Relaxed structures from a DFT study of HI adsorbed on bare NiSi(010), in the setting Pnma, whose b is the shortest axis

They can include metastable forms and reference structures, such as a clean host or a free molecule. Learned potentials proposed many of the starting structures, and made any amorphous part.

A slab (1 H, 1 I, 40 Ni and 40 Si atoms), relaxed in r2SCAN+rVV10 with the first 32 atoms held:
82
Lattice="10.1792 0 0 0 11.0949 0 0 0 24" pbc="T T F"
Si 4.181 0.468 5
Si 9.271 0.468 5
Si 1.636 2.305 5
Si 6.726 2.305 5
Ni 5.048 3.819 5
Ni 10.138 3.819 5
Ni 2.503 4.502 5
Ni 7.593 4.502 5
Si 4.181 6.016 5
Si 9.271 6.016 5
Si 1.636 7.853 5
Si 6.726 7.853 5
Ni 5.048 9.367 5
Ni 10.138 9.367 5
Ni 2.503 10.049 5
Ni 7.593 10.049 5
Ni 2.586 1.046 6.674
Ni 7.676 1.046 6.674
Ni 0.041 1.728 6.674
Ni 5.131 1.728 6.674
Si 3.453 3.242 6.674
Si 8.543 3.242 6.674
Si 0.908 5.079 6.674
Si 5.998 5.079 6.674
Ni 2.586 6.593 6.674
Ni 7.676 6.593 6.674
Ni 0.041 7.276 6.674
Ni 5.131 7.276 6.674
Si 3.453 8.79 6.674
Si 8.543 8.79 6.674
Si 0.908 10.627 6.674
Si 5.998 10.627 6.674
Si 4.174 5.828 8.184
Si 9.269 5.839 8.186
Si 1.632 8.032 8.181
Si 6.723 8.034 8.189
Si 4.163 0.567 8.407
Si 9.257 0.575 8.429
Si 1.629 2.19 8.434
Si 6.716 2.204 8.42
Ni 5.026 3.716 8.378
Ni 10.123 3.715 8.369
Ni 2.466 4.38 8.382
Ni 7.559 4.397 8.357
Ni 5.011 9.48 8.373
Ni 10.101 9.474 8.359
Ni 2.483 10.152 8.372
Ni 7.567 10.154 8.392
Ni 2.579 6.614 9.593
Ni 7.67 6.609 9.605
Ni 0.037 7.259 9.604
Ni 5.124 7.251 9.59
Si 0.876 5.163 9.905
Si 5.966 5.167 9.906
Si 3.424 8.703 9.904
Si 8.513 8.703 9.906
Ni 0.016 1.674 10.247
Ni 5.091 1.699 10.182
Si 3.452 3.292 10.209
Si 8.604 3.312 10.172
Si 0.973 10.561 10.173
Si 5.964 10.583 10.206
Ni 2.57 1.089 10.258
Ni 7.625 1.097 10.251
Ni 7.573 4.949 11.489
Ni 2.452 4.95 11.491
Ni 4.993 8.895 11.501
Ni 10.12 8.929 11.485
Si 9.222 0.007 11.588
Si 6.663 2.787 11.576
Ni 4.963 4.207 11.595
Ni 10.07 4.21 11.608
Si 4.25 6.438 11.564
Si 9.364 6.44 11.581
Si 1.729 7.431 11.581
Si 6.812 7.458 11.563
Ni 2.445 9.661 11.605
Ni 7.507 9.697 11.572
Si 1.569 2.7 11.723
Si 4.146 0.069 11.759
H 4.554 0.635 13.08
I 1.696 2.034 14.126

A slab (1 H, 1 I, 40 Ni and 40 Si atoms), relaxed in r2SCAN+rVV10 with the first 32 atoms held:
82
Lattice="10.1792 0 0 0 11.0949 0 0 0 24" pbc="T T F"
Si 4.181 0.468 5
Si 9.271 0.468 5
Si 1.636 2.305 5
Si 6.726 2.305 5
Ni 5.048 3.819 5
Ni 10.138 3.819 5
Ni 2.503 4.502 5
Ni 7.593 4.502 5
Si 4.181 6.016 5
Si 9.271 6.016 5
Si 1.636 7.853 5
Si 6.726 7.853 5
Ni 5.048 9.367 5
Ni 10.138 9.367 5
Ni 2.503 10.049 5
Ni 7.593 10.049 5
Ni 2.586 1.046 6.674
Ni 7.676 1.046 6.674
Ni 0.041 1.728 6.674
Ni 5.131 1.728 6.674
Si 3.453 3.242 6.674
Si 8.543 3.242 6.674
Si 0.908 5.079 6.674
Si 5.998 5.079 6.674
Ni 2.586 6.593 6.674
Ni 7.676 6.593 6.674
Ni 0.041 7.276 6.674
Ni 5.131 7.276 6.674
Si 3.453 8.79 6.674
Si 8.543 8.79 6.674
Si 0.908 10.627 6.674
Si 5.998 10.627 6.674
Si 4.176 5.83 8.184
Si 9.268 5.844 8.19
Si 1.629 8.031 8.182
Si 6.726 8.033 8.191
Si 4.163 0.563 8.404
Si 9.261 0.581 8.439
Si 1.625 2.194 8.428
Si 6.715 2.205 8.416
Ni 5.024 3.717 8.381
Ni 10.122 3.718 8.369
Ni 2.466 4.383 8.377
Ni 7.558 4.397 8.365
Ni 5.013 9.478 8.373
Ni 10.101 9.473 8.352
Ni 2.482 10.149 8.377
Ni 7.574 10.154 8.378
Ni 2.579 6.613 9.592
Ni 7.672 6.614 9.614
Ni 0.035 7.263 9.613
Ni 5.127 7.252 9.593
Si 0.878 5.161 9.904
Si 5.965 5.169 9.91
Si 3.426 8.698 9.905
Si 8.514 8.716 9.912
Ni 2.567 1.077 10.228
Ni 7.633 1.094 10.24
Ni 5.086 1.693 10.182
Si 3.42 3.278 10.211
Si 8.62 3.308 10.17
Si 0.955 10.559 10.17
Si 6 10.569 10.199
Ni 0.024 1.672 10.277
Ni 7.579 4.936 11.481
Ni 2.446 4.958 11.496
Ni 4.999 8.897 11.5
Ni 10.117 8.933 11.499
Si 9.233 0.027 11.627
Si 6.664 2.781 11.554
Ni 4.952 4.191 11.581
Ni 10.084 4.198 11.607
Si 4.248 6.431 11.563
Si 9.37 6.426 11.585
Si 1.726 7.429 11.578
Si 6.821 7.465 11.569
Ni 2.438 9.661 11.598
Ni 7.523 9.698 11.598
Si 4.138 0.048 11.707
Si 1.593 2.679 11.779
H 1.946 2.129 13.123
I 4.77 0.766 14.026

A slab (1 H, 1 I, 40 Ni and 40 Si atoms), relaxed in r2SCAN+rVV10 with the first 32 atoms held:
82
Lattice="10.1792 0 0 0 11.0949 0 0 0 24" pbc="T T F"
Si 4.181 0.468 5
Si 9.271 0.468 5
Si 1.636 2.305 5
Si 6.726 2.305 5
Ni 5.048 3.819 5
Ni 10.138 3.819 5
Ni 2.503 4.502 5
Ni 7.593 4.502 5
Si 4.181 6.016 5
Si 9.271 6.016 5
Si 1.636 7.853 5
Si 6.726 7.853 5
Ni 5.048 9.367 5
Ni 10.138 9.367 5
Ni 2.503 10.049 5
Ni 7.593 10.049 5
Ni 2.586 1.046 6.674
Ni 7.676 1.046 6.674
Ni 0.041 1.728 6.674
Ni 5.131 1.728 6.674
Si 3.453 3.242 6.674
Si 8.543 3.242 6.674
Si 0.908 5.079 6.674
Si 5.998 5.079 6.674
Ni 2.586 6.593 6.674
Ni 7.676 6.593 6.674
Ni 0.041 7.276 6.674
Ni 5.131 7.276 6.674
Si 3.453 8.79 6.674
Si 8.543 8.79 6.674
Si 0.908 10.627 6.674
Si 5.998 10.627 6.674
Si 4.15 5.834 8.198
Si 9.227 5.831 8.204
Si 1.601 8.03 8.197
Si 6.702 8.034 8.195
Si 4.172 0.572 8.373
Si 9.267 0.571 8.371
Si 1.632 2.191 8.382
Si 6.711 2.193 8.374
Ni 5.022 3.704 8.372
Ni 10.11 3.689 8.367
Ni 2.483 4.361 8.419
Ni 7.555 4.353 8.447
Ni 5.024 9.503 8.404
Ni 10.111 9.497 8.413
Ni 2.47 10.177 8.376
Ni 7.566 10.175 8.379
Ni 2.555 6.626 9.626
Ni 7.633 6.625 9.639
Ni 0.016 7.229 9.637
Ni 5.101 7.254 9.604
Si 0.85 5.153 9.826
Si 3.396 8.71 9.823
Si 8.49 8.695 9.829
Si 5.898 5.165 9.89
Ni 2.596 1.245 10.216
Ni 7.69 1.232 10.195
Ni 0.054 1.491 10.21
Ni 5.138 1.502 10.207
Si 3.824 3.378 10.414
Si 8.944 3.375 10.446
Si 1.292 10.458 10.461
Si 6.372 10.458 10.451
Si 1.333 2.987 11.349
Si 6.478 2.979 11.288
Si 8.96 10.834 11.346
Ni 2.489 4.899 11.423
Ni 7.596 4.901 11.42
Ni 5.035 8.93 11.445
Ni 10.126 8.93 11.447
Si 3.871 10.843 11.361
Si 3.789 6.872 11.671
Si 6.311 6.937 11.743
Si 8.86 6.885 11.744
Ni 10.142 4.934 11.846
Si 1.232 6.942 11.754
Ni 2.502 8.886 11.841
Ni 7.585 8.889 11.841
Ni 5.054 4.871 11.963
I 4.329 4.04 14.352
H 5.669 3.813 15.265

A slab (1 H, 1 I, 40 Ni and 40 Si atoms), relaxed in r2SCAN+rVV10 with the first 32 atoms held:
82
Lattice="10.1792 0 0 0 11.0949 0 0 0 24" pbc="T T F"
Si 4.181 0.468 5
Si 9.271 0.468 5
Si 1.636 2.305 5
Si 6.726 2.305 5
Ni 5.048 3.819 5
Ni 10.138 3.819 5
Ni 2.503 4.502 5
Ni 7.593 4.502 5
Si 4.181 6.016 5
Si 9.271 6.016 5
Si 1.636 7.853 5
Si 6.726 7.853 5
Ni 5.048 9.367 5
Ni 10.138 9.367 5
Ni 2.503 10.049 5
Ni 7.593 10.049 5
Ni 2.586 1.046 6.674
Ni 7.676 1.046 6.674
Ni 0.041 1.728 6.674
Ni 5.131 1.728 6.674
Si 3.453 3.242 6.674
Si 8.543 3.242 6.674
Si 0.908 5.079 6.674
Si 5.998 5.079 6.674
Ni 2.586 6.593 6.674
Ni 7.676 6.593 6.674
Ni 0.041 7.276 6.674
Ni 5.131 7.276 6.674
Si 3.453 8.79 6.674
Si 8.543 8.79 6.674
Si 0.908 10.627 6.674
Si 5.998 10.627 6.674
Si 4.146 5.853 8.21
Si 9.24 5.861 8.217
Si 1.606 8.014 8.203
Si 6.69 8.024 8.212
Ni 2.481 10.156 8.341
Si 4.17 0.566 8.378
Si 9.264 0.579 8.379
Si 1.629 2.208 8.379
Si 6.714 2.213 8.363
Ni 5.017 3.705 8.375
Ni 10.107 3.702 8.371
Ni 2.478 4.381 8.405
Ni 7.57 4.379 8.415
Ni 5.025 9.504 8.418
Ni 10.118 9.493 8.426
Ni 7.572 10.172 8.395
Ni 2.559 6.642 9.665
Ni 7.649 6.633 9.662
Ni 0.022 7.248 9.687
Ni 5.093 7.249 9.651
Si 0.856 5.149 9.834
Si 5.937 5.174 9.837
Si 8.484 8.7 9.849
Si 3.389 8.744 9.86
Ni 2.614 1.249 10.183
Ni 7.66 1.274 10.194
Ni 0.047 1.506 10.219
Ni 5.133 1.522 10.199
Si 3.822 3.383 10.443
Si 1.333 10.492 10.372
Si 6.301 10.494 10.448
Si 8.919 3.395 10.452
Si 6.396 3.019 11.338
Si 8.908 10.855 11.29
Si 1.333 2.984 11.369
Ni 2.489 4.894 11.445
Ni 7.567 4.918 11.448
Ni 0.007 8.996 11.465
Ni 4.967 8.982 11.456
Si 3.874 11.003 11.62
Si 1.218 6.908 11.731
Ni 10.122 4.945 11.85
Ni 5.029 4.971 11.848
Si 3.751 6.915 11.771
Si 8.843 6.91 11.784
Si 6.291 6.989 11.751
Ni 2.441 8.912 11.919
Ni 7.584 8.927 11.854
H 0.999 9.352 12.645
I 3.839 0.673 14.006

A slab (1 H, 1 I, 40 Ni and 40 Si atoms), relaxed in r2SCAN+rVV10 with the first 32 atoms held:
82
Lattice="10.1792 0 0 0 11.0949 0 0 0 24" pbc="T T F"
Si 4.181 0.468 5
Si 9.271 0.468 5
Si 1.636 2.305 5
Si 6.726 2.305 5
Ni 5.048 3.819 5
Ni 10.138 3.819 5
Ni 2.503 4.502 5
Ni 7.593 4.502 5
Si 4.181 6.016 5
Si 9.271 6.016 5
Si 1.636 7.853 5
Si 6.726 7.853 5
Ni 5.048 9.367 5
Ni 10.138 9.367 5
Ni 2.503 10.049 5
Ni 7.593 10.049 5
Ni 2.586 1.046 6.674
Ni 7.676 1.046 6.674
Ni 0.041 1.728 6.674
Ni 5.131 1.728 6.674
Si 3.453 3.242 6.674
Si 8.543 3.242 6.674
Si 0.908 5.079 6.674
Si 5.998 5.079 6.674
Ni 2.586 6.593 6.674
Ni 7.676 6.593 6.674
Ni 0.041 7.276 6.674
Ni 5.131 7.276 6.674
Si 3.453 8.79 6.674
Si 8.543 8.79 6.674
Si 0.908 10.627 6.674
Si 5.998 10.627 6.674
Si 4.152 5.824 8.193
Si 9.24 5.816 8.194
Si 1.6 8.046 8.194
Si 6.7 8.052 8.194
Si 4.174 0.581 8.372
Si 9.278 0.576 8.394
Si 1.625 2.208 8.386
Si 6.721 2.2 8.369
Ni 5.015 3.683 8.385
Ni 10.093 3.679 8.383
Ni 2.474 4.367 8.397
Ni 7.548 4.368 8.399
Ni 5.015 9.512 8.421
Ni 10.111 9.508 8.409
Ni 2.474 10.186 8.384
Ni 7.564 10.186 8.367
Ni 2.551 6.622 9.596
Ni 7.657 6.636 9.608
Ni 0.012 7.229 9.605
Ni 5.109 7.244 9.602
Si 0.857 5.129 9.842
Si 5.952 5.17 9.823
Si 3.395 8.693 9.824
Si 8.498 8.732 9.841
Ni 2.603 1.226 10.187
Ni 7.722 1.228 10.159
Ni 0.087 1.535 10.21
Ni 5.145 1.55 10.19
Si 3.703 3.364 10.418
Si 1.207 10.506 10.439
Si 9.027 3.38 10.536
Si 6.443 10.477 10.479
Si 6.527 2.988 11.281
Si 3.945 10.86 11.29
Ni 2.467 4.932 11.439
Ni 7.612 4.931 11.419
Ni 5.057 8.929 11.417
Ni 10.114 8.954 11.427
Si 9.015 10.99 11.604
Si 1.403 2.863 11.681
Si 3.785 6.878 11.694
Si 8.876 6.912 11.711
Si 1.244 6.993 11.691
Si 6.327 6.954 11.711
Ni 5.05 4.887 11.81
Ni 2.509 8.96 11.824
Ni 10.159 4.96 11.862
Ni 7.607 8.93 11.855
H 1.567 2.306 13.063
I 8.842 0.576 14.006

A slab (40 Ni and 40 Si atoms), relaxed in r2SCAN+rVV10 with the first 32 atoms held:
80
Lattice="10.1792 0 0 0 11.0949 0 0 0 24" pbc="T T F"
Si 4.181 0.468 5
Si 9.271 0.468 5
Si 1.636 2.305 5
Si 6.726 2.305 5
Ni 5.048 3.819 5
Ni 10.138 3.819 5
Ni 2.503 4.502 5
Ni 7.593 4.502 5
Si 4.181 6.016 5
Si 9.271 6.016 5
Si 1.636 7.853 5
Si 6.726 7.853 5
Ni 5.048 9.367 5
Ni 10.138 9.367 5
Ni 2.503 10.049 5
Ni 7.593 10.049 5
Ni 2.586 1.046 6.674
Ni 7.676 1.046 6.674
Ni 0.041 1.728 6.674
Ni 5.131 1.728 6.674
Si 3.453 3.242 6.674
Si 8.543 3.242 6.674
Si 0.908 5.079 6.674
Si 5.998 5.079 6.674
Ni 2.586 6.593 6.674
Ni 7.676 6.593 6.674
Ni 0.041 7.276 6.674
Ni 5.131 7.276 6.674
Si 3.453 8.79 6.674
Si 8.543 8.79 6.674
Si 0.908 10.627 6.674
Si 5.998 10.627 6.674
Si 4.149 5.844 8.205
Si 9.238 5.843 8.206
Si 1.604 8.025 8.206
Si 6.693 8.026 8.206
Si 4.171 0.573 8.374
Si 9.262 0.571 8.374
Si 1.627 2.202 8.375
Si 6.716 2.201 8.374
Ni 5.018 3.697 8.375
Ni 10.107 3.696 8.376
Ni 2.478 4.37 8.412
Ni 7.567 4.37 8.412
Ni 5.023 9.499 8.412
Ni 10.112 9.498 8.412
Ni 2.473 10.172 8.376
Ni 7.563 10.172 8.376
Ni 2.559 6.628 9.645
Ni 7.648 6.628 9.645
Ni 0.014 7.239 9.646
Ni 5.103 7.24 9.645
Si 0.852 5.162 9.834
Si 5.94 5.162 9.834
Si 3.396 8.705 9.834
Si 8.486 8.705 9.834
Ni 2.588 1.259 10.206
Ni 7.676 1.259 10.207
Ni 0.043 1.512 10.205
Ni 5.132 1.511 10.207
Si 3.822 3.389 10.445
Si 8.912 3.389 10.446
Si 1.28 10.475 10.45
Si 6.37 10.475 10.45
Si 1.321 3.007 11.342
Si 6.411 3.007 11.344
Si 3.865 10.857 11.342
Si 8.955 10.857 11.341
Ni 2.485 4.914 11.443
Ni 7.574 4.914 11.442
Ni 5.03 8.951 11.446
Ni 10.119 8.951 11.445
Ni 5.036 4.952 11.845
Ni 10.124 4.953 11.844
Si 3.761 6.905 11.757
Si 8.85 6.905 11.756
Si 1.216 6.959 11.757
Si 6.305 6.959 11.756
Ni 2.491 8.91 11.845
Ni 7.581 8.91 11.845

A slab (1 H, 1 I, 40 Ni and 40 Si atoms), relaxed in rev-vdW-DF2 with the first 32 atoms held:
82
Lattice="10.2708 0 0 0 11.1947 0 0 0 24.216" pbc="T T F"
Si 4.219 0.472 5.045
Si 9.354 0.472 5.045
Si 1.651 2.326 5.045
Si 6.787 2.326 5.045
Ni 5.093 3.853 5.045
Ni 10.229 3.853 5.045
Ni 2.526 4.543 5.045
Ni 7.661 4.543 5.045
Si 4.219 6.07 5.045
Si 9.354 6.07 5.045
Si 1.651 7.924 5.045
Si 6.787 7.924 5.045
Ni 5.093 9.451 5.045
Ni 10.229 9.451 5.045
Ni 2.526 10.139 5.045
Ni 7.661 10.139 5.045
Ni 2.609 1.055 6.734
Ni 7.745 1.055 6.734
Ni 0.041 1.744 6.734
Ni 5.177 1.744 6.734
Si 3.484 3.271 6.734
Si 8.62 3.271 6.734
Si 0.916 5.125 6.734
Si 6.052 5.125 6.734
Ni 2.609 6.652 6.734
Ni 7.745 6.652 6.734
Ni 0.041 7.341 6.734
Ni 5.177 7.341 6.734
Si 3.484 8.869 6.734
Si 8.62 8.869 6.734
Si 0.916 10.723 6.734
Si 6.052 10.723 6.734
Si 4.178 5.902 8.277
Si 9.299 5.901 8.285
Si 1.606 8.087 8.277
Si 6.755 8.091 8.274
Ni 5.064 3.746 8.438
Ni 10.196 3.732 8.432
Ni 2.487 10.26 8.442
Ni 7.63 10.258 8.446
Si 4.198 0.575 8.458
Si 9.338 0.574 8.455
Si 1.633 2.212 8.465
Si 6.758 2.214 8.457
Ni 2.506 4.402 8.485
Ni 7.625 4.394 8.517
Ni 5.071 9.586 8.47
Ni 10.204 9.581 8.479
Ni 2.579 6.689 9.729
Ni 7.702 6.688 9.746
Ni 0.018 7.29 9.742
Ni 5.149 7.316 9.706
Si 0.867 5.193 9.907
Si 3.436 8.796 9.903
Si 8.577 8.78 9.911
Si 5.96 5.204 9.973
Ni 2.607 1.241 10.311
Ni 7.746 1.227 10.29
Ni 0.042 1.518 10.308
Ni 5.174 1.532 10.302
Si 3.82 3.412 10.464
Si 8.994 3.414 10.497
Si 1.266 10.545 10.51
Si 6.39 10.544 10.499
Si 1.333 2.991 11.51
Si 6.538 2.975 11.45
Ni 2.499 4.93 11.536
Ni 7.652 4.93 11.535
Si 3.892 10.962 11.52
Si 9.028 10.953 11.506
Ni 5.067 9.022 11.561
Ni 10.204 9.021 11.564
Si 3.816 6.924 11.789
Ni 10.223 4.976 11.939
Si 8.928 6.938 11.874
Si 1.232 7.011 11.886
Si 6.356 7.006 11.874
Ni 2.513 8.969 11.931
Ni 7.643 8.971 11.932
Ni 5.091 4.907 12.056
I 4.256 4.016 14.418
H 5.543 3.782 15.435

A slab (1 H, 1 I, 40 Ni and 40 Si atoms), relaxed in vdW-DF2 with the first 32 atoms held:
82
Lattice="10.5823 0 0 0 11.5342 0 0 0 24.9504" pbc="T T F"
Si 4.347 0.486 5.198
Si 9.638 0.486 5.198
Si 1.701 2.396 5.198
Si 6.992 2.396 5.198
Ni 5.248 3.97 5.198
Ni 10.54 3.97 5.198
Ni 2.602 4.68 5.198
Ni 7.894 4.68 5.198
Si 4.347 6.254 5.198
Si 9.638 6.254 5.198
Si 1.701 8.164 5.198
Si 6.992 8.164 5.198
Ni 5.248 9.738 5.198
Ni 10.54 9.738 5.198
Ni 2.602 10.447 5.198
Ni 7.894 10.447 5.198
Ni 2.688 1.087 6.938
Ni 7.98 1.087 6.938
Ni 0.043 1.796 6.938
Ni 5.334 1.796 6.938
Si 3.59 3.37 6.938
Si 8.881 3.37 6.938
Si 0.944 5.28 6.938
Si 6.236 5.28 6.938
Ni 2.688 6.854 6.938
Ni 7.98 6.854 6.938
Ni 0.043 7.564 6.938
Ni 5.334 7.564 6.938
Si 3.59 9.138 6.938
Si 8.881 9.138 6.938
Si 0.944 11.048 6.938
Si 6.236 11.048 6.938
Si 4.29 6.144 8.568
Si 9.581 6.144 8.569
Si 1.643 8.274 8.569
Si 6.936 8.275 8.568
Si 4.31 0.525 8.687
Si 9.6 0.53 8.695
Si 1.66 2.355 8.693
Si 6.954 2.354 8.692
Ni 5.233 3.947 8.671
Ni 10.523 3.947 8.673
Ni 2.593 4.574 8.695
Ni 7.884 4.573 8.696
Ni 5.24 9.845 8.699
Ni 10.529 9.845 8.697
Ni 2.586 10.47 8.672
Ni 7.879 10.471 8.67
Ni 2.662 6.899 10.111
Ni 7.953 6.902 10.111
Ni 0.016 7.517 10.115
Ni 5.308 7.518 10.112
Si 0.911 5.376 10.228
Si 6.2 5.378 10.226
Si 3.554 9.039 10.226
Si 8.848 9.044 10.228
Ni 2.758 1.188 10.432
Ni 8.047 1.198 10.45
Ni 5.402 1.686 10.444
Ni 0.109 1.686 10.455
Si 3.809 3.421 10.721
Si 9.112 3.435 10.738
Si 1.182 10.986 10.746
Si 6.477 10.983 10.746
Ni 2.478 4.914 11.882
Ni 7.762 4.926 11.884
Ni 5.117 9.497 11.882
Ni 10.408 9.499 11.886
Si 0.871 3.237 12.007
Si 6.173 3.234 11.992
Si 3.534 11.192 11.996
Si 8.824 11.196 12.01
Ni 5.097 5.318 12.279
Ni 10.387 5.322 12.276
Ni 2.453 9.108 12.277
Ni 7.741 9.114 12.275
Si 3.592 7.087 12.396
Si 8.886 7.097 12.393
Si 0.951 7.334 12.398
Si 6.246 7.331 12.392
I 3.516 2.326 15.007
H 3.539 1.203 16.205

A slab (1 H, 1 I, 40 Ni and 40 Si atoms), relaxed in RPBE with the first 32 atoms held:
82
Lattice="10.3644 0 0 0 11.2968 0 0 0 24.4368" pbc="T T F"
Si 4.257 0.476 5.091
Si 9.44 0.476 5.091
Si 1.666 2.347 5.091
Si 6.848 2.347 5.091
Ni 5.14 3.889 5.091
Ni 10.322 3.889 5.091
Ni 2.549 4.584 5.091
Ni 7.731 4.584 5.091
Si 4.257 6.125 5.091
Si 9.44 6.125 5.091
Si 1.666 7.996 5.091
Si 6.848 7.996 5.091
Ni 5.14 9.537 5.091
Ni 10.322 9.537 5.091
Ni 2.549 10.232 5.091
Ni 7.731 10.232 5.091
Ni 2.633 1.065 6.795
Ni 7.816 1.065 6.795
Ni 0.042 1.759 6.795
Ni 5.224 1.759 6.795
Si 3.516 3.301 6.795
Si 8.699 3.301 6.795
Si 0.924 5.171 6.795
Si 6.107 5.171 6.795
Ni 2.633 6.713 6.795
Ni 7.816 6.713 6.795
Ni 0.042 7.408 6.795
Ni 5.224 7.408 6.795
Si 3.516 8.95 6.795
Si 8.699 8.95 6.795
Si 0.924 10.82 6.795
Si 6.107 10.82 6.795
Si 4.225 5.922 8.332
Si 9.393 5.922 8.338
Si 1.63 8.194 8.331
Si 6.822 8.196 8.33
Si 4.247 0.593 8.525
Si 9.433 0.59 8.521
Si 1.659 2.222 8.53
Si 6.833 2.225 8.524
Ni 10.291 3.747 8.525
Ni 5.109 3.757 8.537
Ni 2.512 10.374 8.533
Ni 7.7 10.372 8.536
Ni 2.527 4.422 8.583
Ni 7.692 4.417 8.609
Ni 5.115 9.693 8.569
Ni 10.294 9.687 8.575
Ni 2.602 6.748 9.771
Ni 7.769 6.747 9.785
Ni 0.014 7.362 9.781
Ni 5.192 7.381 9.753
Si 0.863 5.255 9.991
Si 8.639 8.849 9.994
Si 3.454 8.862 9.987
Si 6.002 5.262 10.059
Ni 2.637 1.267 10.402
Ni 7.823 1.256 10.386
Ni 0.049 1.524 10.399
Ni 5.226 1.533 10.401
Si 3.901 3.447 10.62
Si 9.099 3.442 10.627
Si 1.308 10.649 10.64
Si 6.482 10.648 10.632
Si 6.589 3.048 11.478
Si 1.357 3.059 11.522
Si 3.94 11.03 11.537
Si 9.124 11.026 11.527
Ni 2.537 4.999 11.626
Ni 7.736 4.998 11.619
Ni 5.128 9.088 11.644
Ni 10.312 9.089 11.646
Si 3.863 6.993 11.866
Si 9.026 7.009 11.935
Si 1.258 7.076 11.944
Si 6.434 7.076 11.934
Ni 10.329 5.029 12.056
Ni 2.551 9.052 12.051
Ni 7.73 9.057 12.054
Ni 5.159 4.979 12.187
I 4.535 4.257 14.781
H 5.929 4.04 15.625

A slab (40 Ni and 40 Si atoms), relaxed in rev-vdW-DF2 with the first 32 atoms held:
80
Lattice="10.2708 0 0 0 11.1947 0 0 0 24.216" pbc="T T F"
Si 4.219 0.472 5.045
Si 9.354 0.472 5.045
Si 1.651 2.326 5.045
Si 6.787 2.326 5.045
Ni 5.093 3.853 5.045
Ni 10.229 3.853 5.045
Ni 2.526 4.543 5.045
Ni 7.661 4.543 5.045
Si 4.219 6.07 5.045
Si 9.354 6.07 5.045
Si 1.651 7.924 5.045
Si 6.787 7.924 5.045
Ni 5.093 9.451 5.045
Ni 10.229 9.451 5.045
Ni 2.526 10.139 5.045
Ni 7.661 10.139 5.045
Ni 2.609 1.055 6.734
Ni 7.745 1.055 6.734
Ni 0.041 1.744 6.734
Ni 5.177 1.744 6.734
Si 3.484 3.271 6.734
Si 8.62 3.271 6.734
Si 0.916 5.125 6.734
Si 6.052 5.125 6.734
Ni 2.609 6.652 6.734
Ni 7.745 6.652 6.734
Ni 0.041 7.341 6.734
Ni 5.177 7.341 6.734
Si 3.484 8.869 6.734
Si 8.62 8.869 6.734
Si 0.916 10.723 6.734
Si 6.052 10.723 6.734
Si 4.176 5.911 8.285
Si 9.311 5.912 8.286
Si 1.608 8.082 8.285
Si 6.744 8.081 8.286
Ni 5.059 3.737 8.443
Ni 10.194 3.738 8.442
Ni 2.492 10.256 8.441
Ni 7.628 10.255 8.441
Si 4.197 0.576 8.458
Si 9.332 0.578 8.459
Si 1.628 2.221 8.458
Si 6.764 2.222 8.459
Ni 2.501 4.41 8.48
Ni 7.638 4.41 8.479
Ni 5.07 9.583 8.48
Ni 10.206 9.585 8.481
Ni 2.583 6.692 9.75
Ni 0.015 7.302 9.749
Ni 5.151 7.301 9.75
Ni 7.719 6.692 9.751
Si 0.868 5.203 9.915
Si 6.004 5.202 9.914
Si 3.436 8.791 9.913
Si 8.572 8.791 9.914
Ni 2.599 1.259 10.303
Ni 7.735 1.258 10.302
Ni 0.032 1.541 10.305
Ni 5.167 1.541 10.303
Si 3.819 3.429 10.497
Si 8.955 3.429 10.496
Si 1.252 10.565 10.496
Si 6.388 10.565 10.495
Si 1.318 3.015 11.508
Si 6.452 3.015 11.505
Si 3.887 10.979 11.504
Si 9.022 10.979 11.505
Ni 2.492 4.948 11.559
Ni 7.627 4.948 11.56
Ni 5.061 9.046 11.558
Ni 10.196 9.046 11.559
Ni 5.066 4.999 11.936
Ni 10.203 4.998 11.937
Si 1.213 7.032 11.885
Si 3.78 6.963 11.886
Si 6.348 7.032 11.885
Si 8.916 6.963 11.887
Ni 2.501 8.996 11.936
Ni 7.636 8.996 11.936

A slab (40 Ni and 40 Si atoms), relaxed in RPBE with the first 32 atoms held:
80
Lattice="10.3644 0 0 0 11.2968 0 0 0 24.4368" pbc="T T F"
Si 4.257 0.476 5.091
Si 9.44 0.476 5.091
Si 1.666 2.347 5.091
Si 6.848 2.347 5.091
Ni 5.14 3.889 5.091
Ni 10.322 3.889 5.091
Ni 2.549 4.584 5.091
Ni 7.731 4.584 5.091
Si 4.257 6.125 5.091
Si 9.44 6.125 5.091
Si 1.666 7.996 5.091
Si 6.848 7.996 5.091
Ni 5.14 9.537 5.091
Ni 10.322 9.537 5.091
Ni 2.549 10.232 5.091
Ni 7.731 10.232 5.091
Ni 2.633 1.065 6.795
Ni 7.816 1.065 6.795
Ni 0.042 1.759 6.795
Ni 5.224 1.759 6.795
Si 3.516 3.301 6.795
Si 8.699 3.301 6.795
Si 0.924 5.171 6.795
Si 6.107 5.171 6.795
Ni 2.633 6.713 6.795
Ni 7.816 6.713 6.795
Ni 0.042 7.408 6.795
Ni 5.224 7.408 6.795
Si 3.516 8.95 6.795
Si 8.699 8.95 6.795
Si 0.924 10.82 6.795
Si 6.107 10.82 6.795
Si 4.223 5.933 8.34
Si 9.405 5.934 8.34
Si 1.632 8.188 8.34
Si 6.814 8.187 8.34
Si 4.247 0.592 8.524
Si 9.428 0.593 8.525
Si 1.655 2.232 8.524
Si 6.838 2.232 8.525
Ni 5.106 3.752 8.534
Ni 10.289 3.753 8.534
Ni 2.515 10.369 8.534
Ni 7.698 10.368 8.534
Ni 2.522 4.433 8.575
Ni 7.705 4.433 8.574
Ni 5.113 9.688 8.574
Ni 10.296 9.689 8.576
Ni 2.603 6.751 9.792
Ni 7.786 6.751 9.793
Ni 0.012 7.371 9.792
Ni 5.195 7.37 9.792
Si 0.863 5.262 10
Si 6.046 5.261 9.999
Si 3.455 8.859 9.999
Si 8.637 8.859 10
Ni 2.628 1.281 10.396
Ni 7.811 1.281 10.396
Ni 0.037 1.543 10.397
Ni 5.219 1.543 10.395
Si 3.887 3.457 10.63
Si 9.069 3.457 10.63
Si 1.296 10.664 10.631
Si 6.478 10.665 10.63
Si 1.342 3.075 11.525
Si 6.524 3.075 11.523
Si 3.933 11.046 11.524
Si 9.115 11.046 11.525
Ni 2.529 5.011 11.646
Ni 7.712 5.011 11.647
Ni 5.12 9.11 11.646
Ni 10.303 9.11 11.647
Si 3.83 7.029 11.951
Si 9.013 7.028 11.951
Si 1.24 7.093 11.951
Si 6.422 7.093 11.951
Ni 5.129 5.048 12.056
Ni 10.312 5.047 12.057
Ni 2.538 9.074 12.057
Ni 7.721 9.074 12.057
